Relaxed structures: LaPtAs

Films of LaPtAs with (11-20) faces were cut to different thicknesses. Each has the bulk's composition, and bare surfaces. Indices refer to the conventional cell of the ordered crystal (P-6m2). The in-plane lattice was held at the bulk's, and all atoms relaxed.

LaPtAs (P-6m2), relaxed in PBEsol (VASP):
{"group": "P-6m2", "cell": {"a": 4.333, "c": 4.033}, "sites": [["As", "1f", "2/3", "1/3", 0.5], ["La", "1a", 0, 0, 0], ["Pt", "1d", "1/3", "2/3", 0.5]]}

LaPtAs (P-6m2), relaxed in N12 (VASP):
{"group": "P-6m2", "cell": {"a": 4.336, "c": 3.979}, "sites": [["As", "1f", "2/3", "1/3", 0.5], ["La", "1a", 0, 0, 0], ["Pt", "1d", "1/3", "2/3", 0.5]]}

The (11-20) surface of LaPtAs (P-6m2), 4.3 Å film, relaxed in r2SCAN (VASP):
6
Lattice="4.1019 0 0 0 7.5597 0 0 0 15.1695" pbc="T T F"
As 2.051 6.342 6.273
Pt 2.051 1.238 6.765
La 0 3.759 6.785
Pt 2.051 5.018 8.405
La 0 7.539 8.385
As 2.051 2.563 8.897

The (11-20) surface of LaPtAs (P-6m2), 4.3 Å film, relaxed in PBEsol (VASP):
6
Lattice="4.033 0 0 0 7.5055 0 0 0 15.1695" pbc="T T F"
As 2.017 6.309 6.254
Pt 2.017 1.244 6.783
La 0 3.705 6.789
Pt 2.017 4.997 8.387
La 0 7.458 8.381
As 2.017 2.557 8.916

The (11-20) surface of LaPtAs (P-6m2), 4.3 Å film, relaxed in N12 (VASP):
6
Lattice="3.9785 0 0 0 7.511 0 0 0 15.1695" pbc="T T F"
As 1.989 6.283 6.298
Pt 1.989 1.24 6.715
La 0 3.743 6.787
La 0 7.499 8.383
Pt 1.989 4.995 8.455
As 1.989 2.528 8.872

The (11-20) surface of LaPtAs (P-6m2), 6.5 Å film, relaxed in r2SCAN (VASP):
9
Lattice="4.1019 0 0 0 7.5597 0 0 0 17.3391" pbc="T T F"
As 2.051 6.178 6.34
La 0 3.86 6.618
Pt 2.051 1.109 6.788
La 0 0.023 8.67
As 2.051 2.713 8.67
Pt 2.051 5.209 8.67
Pt 2.051 1.109 10.551
La 0 3.86 10.721
As 2.051 6.178 10.999

The (11-20) surface of LaPtAs (P-6m2), 6.5 Å film, relaxed in PBEsol (VASP):
9
Lattice="4.033 0 0 0 7.5055 0 0 0 17.3391" pbc="T T F"
As 2.017 6.143 6.348
La 0 3.803 6.646
Pt 2.017 1.112 6.778
La 0 0.029 8.67
As 2.017 2.691 8.67
Pt 2.017 5.185 8.67
Pt 2.017 1.112 10.561
La 0 3.803 10.693
As 2.017 6.143 10.991

The (11-20) surface of LaPtAs (P-6m2), 6.5 Å film, relaxed in N12 (VASP):
9
Lattice="3.9785 0 0 0 7.511 0 0 0 17.3391" pbc="T T F"
As 1.989 6.157 6.345
La 0 3.804 6.645
Pt 1.989 1.117 6.758
La 0 0.02 8.67
As 1.989 2.68 8.67
Pt 1.989 5.187 8.67
Pt 1.989 1.117 10.581
La 0 3.804 10.694
As 1.989 6.157 10.994

The (11-20) surface of LaPtAs (P-6m2), 8.7 Å film, relaxed in r2SCAN (VASP):
12
Lattice="4.1019 0 0 0 7.5597 0 0 0 19.5086" pbc="T T F"
As 2.051 6.167 6.332
La 0 3.874 6.675
Pt 2.051 1.087 6.758
La 0 0.019 8.565
As 2.051 2.627 8.701
Pt 2.051 5.126 8.672
Pt 2.051 1.346 10.836
As 2.051 6.407 10.808
La 0 3.799 10.944
La 0 0.094 12.834
Pt 2.051 4.867 12.751
As 2.051 2.387 13.177

The (11-20) surface of LaPtAs (P-6m2), 8.7 Å film, relaxed in PBEsol (VASP):
12
Lattice="4.033 0 0 0 7.5055 0 0 0 19.5086" pbc="T T F"
As 2.017 6.144 6.335
La 0 3.804 6.704
Pt 2.017 1.095 6.767
La 0 0.028 8.59
Pt 2.017 5.089 8.648
As 2.017 2.604 8.726
As 2.017 6.357 10.783
Pt 2.017 1.336 10.86
La 0 3.781 10.918
Pt 2.017 4.848 12.742
La 0 0.052 12.805
As 2.017 2.391 13.173

The (11-20) surface of LaPtAs (P-6m2), 8.7 Å film, relaxed in N12 (VASP):
12
Lattice="3.9785 0 0 0 7.511 0 0 0 19.5086" pbc="T T F"
As 1.989 6.148 6.353
Pt 1.989 1.101 6.731
La 0 3.795 6.69
La 0 0.026 8.606
As 1.989 2.606 8.7
Pt 1.989 5.1 8.677
Pt 1.989 1.345 10.832
As 1.989 6.362 10.809
La 0 3.781 10.903
La 0 0.04 12.819
Pt 1.989 4.857 12.778
As 1.989 2.393 13.156

The (11-20) surface of LaPtAs (P-6m2), 10.8 Å film, relaxed in r2SCAN (VASP):
15
Lattice="4.1019 0 0 0 7.5597 0 0 0 21.6781" pbc="T T F"
As 2.051 6.135 6.323
La 0 3.825 6.639
Pt 2.051 1.066 6.735
La 0 0.021 8.584
As 2.051 2.614 8.686
Pt 2.051 5.14 8.658
Pt 2.051 1.322 10.839
La 0 3.852 10.839
As 2.051 6.359 10.839
As 2.051 2.614 12.992
Pt 2.051 5.14 13.021
La 0 0.021 13.094
Pt 2.051 1.066 14.943
La 0 3.825 15.039
As 2.051 6.135 15.356

The (11-20) surface of LaPtAs (P-6m2), 10.8 Å film, relaxed in PBEsol (VASP):
15
Lattice="4.033 0 0 0 7.5055 0 0 0 21.6781" pbc="T T F"
As 2.017 6.111 6.331
La 0 3.754 6.683
Pt 2.017 1.073 6.755
La 0 0.025 8.619
Pt 2.017 5.11 8.647
As 2.017 2.597 8.714
Pt 2.017 1.302 10.839
La 0 3.841 10.839
As 2.017 6.303 10.839
As 2.017 2.597 12.964
Pt 2.017 5.11 13.031
La 0 0.025 13.059
Pt 2.017 1.073 14.923
La 0 3.754 14.995
As 2.017 6.111 15.347

The (11-20) surface of LaPtAs (P-6m2), 10.8 Å film, relaxed in N12 (VASP):
15
Lattice="3.9785 0 0 0 7.511 0 0 0 21.6781" pbc="T T F"
As 1.989 6.127 6.329
Pt 1.989 1.077 6.736
La 0 3.747 6.672
La 0 0.023 8.641
Pt 1.989 5.118 8.644
As 1.989 2.598 8.704
Pt 1.989 1.3 10.839
La 0 3.837 10.839
As 1.989 6.303 10.839
La 0 0.023 13.037
As 1.989 2.598 12.974
Pt 1.989 5.118 13.034
Pt 1.989 1.077 14.942
La 0 3.747 15.006
As 1.989 6.127 15.349
